Relaxed crystal structures

Ca2Pt4Ge3 (Cmce), relaxed in r2SCAN:
{"group": "Cmce", "cell": {"a": 5.734, "b": 15.266, "c": 7.364}, "sites": [["Ca", "8f", 0, 0.1016, 0.4037], ["Pt", "8e", 0.25, 0.4318, 0.25], ["Pt", "8f", 0, 0.1796, 0.02], ["Ge", "4a", 0, 0, 0], ["Ge", "8e", 0.25, 0.2629, 0.25]]}

CaOs2Ge2 (I4/mmm), relaxed in r2SCAN:
{"group": "I4/mmm", "cell": {"a": 4.219, "c": 10.145}, "sites": [["Ca", "2a", 0, 0, 0], ["Os", "4d", 0, 0.5, 0.25], ["Ge", "4e", 0, 0, 0.3718]]}

CaOs2Ge2 (I4/mmm), relaxed in PBEsol:
{"group": "I4/mmm", "cell": {"a": 4.184, "c": 10.158}, "sites": [["Ca", "2a", 0, 0, 0], ["Os", "4d", 0, 0.5, 0.25], ["Ge", "4e", 0, 0, 0.3739]]}

CaTh4Ge5 (I4/m), relaxed in r2SCAN:
{"group": "I4/m", "cell": {"a": 9.645, "c": 6.093}, "sites": [["Ca", "2a", 0, 0, 0], ["Th", "8h", 0.2026, 0.3978, 0], ["Ge", "2b", 0, 0, 0.5], ["Ge", "8h", 0.6912, 0.8956, 0]]}

CaTc2Ge2 (I4/mmm), relaxed in r2SCAN:
{"group": "I4/mmm", "cell": {"a": 4.102, "c": 10.936}, "sites": [["Ca", "2a", 0, 0, 0], ["Tc", "4d", 0, 0.5, 0.25], ["Ge", "4e", 0, 0, 0.3818]]}

CaRu2Ge2 (Fddd), relaxed in r2SCAN:
{"group": "Fddd", "origin": 1, "cell": {"a": 5.823, "b": 10.252, "c": 13.048}, "sites": [["Ca", "8a", 0, 0, 0], ["Ru", "16g", 0, 0, 0.6172], ["Ge", "16f", 0, 0.3169, 0]]}

CaRu2Ge2 (P4/nmm), relaxed in r2SCAN:
{"group": "P4/nmm", "origin": 2, "cell": {"a": 4.309, "c": 9.658}, "sites": [["Ca", "2c", 0.25, 0.25, 0.2388], ["Ru", "2a", 0.75, 0.25, 0], ["Ru", "2c", 0.25, 0.25, 0.6241], ["Ge", "2b", 0.75, 0.25, 0.5], ["Ge", "2c", 0.25, 0.25, 0.8806]]}
